Relaxed crystal structures

NbCl2F2 (Immm), relaxed in r2SCAN+D4:
{"group": "Immm", "cell": {"a": 6.7, "b": 7.498, "c": 7.806}, "sites": [["Nb", "4e", 0.2188, 0, 0], ["Cl", "4g", 0, 0.2573, 0], ["Cl", "4h", 0, 0.2781, 0.5], ["F", "8m", 0.2301, 0, 0.2393]]}

NbS2Cl2 (C2/m), relaxed in r2SCAN+D4:
{"group": "C2/m", "cell": {"a": 6.277, "b": 11.117, "c": 6.755, "beta": 110.89}, "sites": [["Nb", "4g", 0, 0.129, 0], ["S", "4i", 0.1506, 0, 0.3216], ["S", "4i", 0.3435, 0, 0.1398], ["Cl", "8j", 0.277, 0.2926, 0.2279]]}

LiNbOCl4 (C2), relaxed in r2SCAN+D4:
{"group": "C2", "cell": {"a": 12.291, "b": 3.981, "c": 8.683, "beta": 134.97}, "sites": [["Nb", "2a", 0, 0.07, 0], ["O", "2a", 0, 0.5092, 0], ["Li", "2b", 0, 0.2484, 0.5], ["Cl", "4c", 0.0771, -0.016, 0.8151], ["Cl", "4c", 0.2633, 0.0158, 0.3409]]}

CuNbOCl4 (C2), relaxed in r2SCAN+D4:
{"group": "C2", "cell": {"a": 11.976, "b": 3.969, "c": 8.454, "beta": 135.04}, "sites": [["Nb", "2a", 0, 0.068, 0], ["O", "2a", 0, 0.5121, 0], ["Cu", "2b", 0, 0.2515, 0.5], ["Cl", "4c", 0.0806, -0.0099, 0.8099], ["Cl", "4c", 0.2712, 0.0136, 0.3533]]}

CuNbCl6 (R3), relaxed in r2SCAN+D4:
{"group": "R3", "cell": {"a": 6.265, "c": 17.364}, "sites": [["Nb", "3a", 0, 0, 0], ["Cu", "3a", 0, 0, 0.4249], ["Cl", "9b", 0.3054, 0.0033, 0.0907], ["Cl", "9b", 0.6873, 1.0003, 0.9312]]}

CuNbBr3Cl3 (R3), relaxed in r2SCAN+D4:
{"group": "R3", "cell": {"a": 6.541, "c": 17.936}, "sites": [["Nb", "3a", 0, 0, 0], ["Cu", "3a", 0, 0, 0.4236], ["Br", "9b", 0.3152, 0.0126, 0.0946], ["Cl", "9b", 0.6949, 0.9935, 0.935]]}

CuNbBr3Cl3 (R3), relaxed in r2SCAN+D4:
{"group": "R3", "cell": {"a": 6.407, "c": 17.954}, "sites": [["Nb", "3a", 0, 0, 0], ["Cu", "3a", 0, 0, 0.7538], ["Cl", "9b", 0.303, 0.0071, 0.0872], ["Br", "9b", 0.6778, 0.0023, 0.9273]]}

NbO2Cl (P21/m), relaxed in r2SCAN+D4:
{"group": "P2_1/m", "cell": {"a": 3.968, "b": 3.818, "c": 9.944, "beta": 101.1}, "sites": [["Nb", "2e", 0.1391, 0.25, 0.1363], ["O", "2e", 0.5817, 0.25, 0.1318], ["O", "2e", 0.0494, 0.75, 0.0853], ["Cl", "2e", 0.1846, 0.25, 0.3694]]}

CuNbCl6 (P1), relaxed in r2SCAN+D4:
{"group": "P1", "cell": {"a": 6.208, "b": 6.153, "c": 6.201, "alpha": 78.38, "beta": 119.8, "gamma": 80.78}, "sites": [["Nb", "1a", 0, 0, 0], ["Cu", "1a", 0.7817, 0.6332, 0.4531], ["Cl", "1a", 0.3895, 0.7391, 0.0697], ["Cl", "1a", 0.6159, 0.2188, 0.9176], ["Cl", "1a", 0.2471, 0.2083, 0.2296], ["Cl", "1a", 0.7703, 0.7498, 0.7704], ["Cl", "1a", 0.0944, 0.7299, 0.3976], ["Cl", "1a", 0.9239, 0.2272, 0.5942]]}

CuNbCl3F3 (R3), relaxed in r2SCAN+D4:
{"group": "R3", "cell": {"a": 6.195, "c": 15.678}, "sites": [["Nb", "3a", 0, 0, 0], ["Cu", "3a", 0, 0, 0.7549], ["Cl", "9b", 0.3041, 0.9841, 0.0947], ["F", "9b", 0.7604, 0.026, 0.9362]]}

NbOCl3 (Imm2), relaxed in r2SCAN+D4:
{"group": "Imm2", "cell": {"a": 10.327, "b": 12.3, "c": 3.886}, "sites": [["Nb", "4c", 0.1899, 0, 0.07], ["O", "4c", 0.1722, 0, 0.5248], ["Cl", "4d", 0, 0.132, 0.0111], ["Cl", "8e", 0.329, 0.1432, 1.0182]]}

CuNbBr3Cl3 (R3), relaxed in r2SCAN:
{"group": "R3", "cell": {"a": 6.602, "c": 18.262}, "sites": [["Nb", "3a", 0, 0, 0], ["Cu", "3a", 0, 0, 0.7544], ["Br", "9b", 0.3024, 0.9901, 0.0925], ["Cl", "9b", 0.7122, 0.0189, 0.9352]]}
